Relaxed crystal structures

FeCoNiSi (F-43m), relaxed in r2SCAN:
{"group": "F-43m", "cell": {"a": 5.612}, "sites": [["Si", "4a", 0, 0, 0], ["Fe", "4b", 0.5, 0.5, 0.5], ["Ni", "4c", 0.25, 0.25, 0.25], ["Co", "4d", 0.75, 0.75, 0.75]]}

Mn3Fe3Si2P (P-62m), relaxed in PBE:
{"group": "P-62m", "cell": {"a": 6.29, "c": 3.097}, "sites": [["Fe", "3f", 0.2549, 0, 0], ["Mn", "3g", 0.6029, 0, 0.5], ["Si", "2c", "1/3", "2/3", 0], ["P", "1b", 0, 0, 0.5]]}
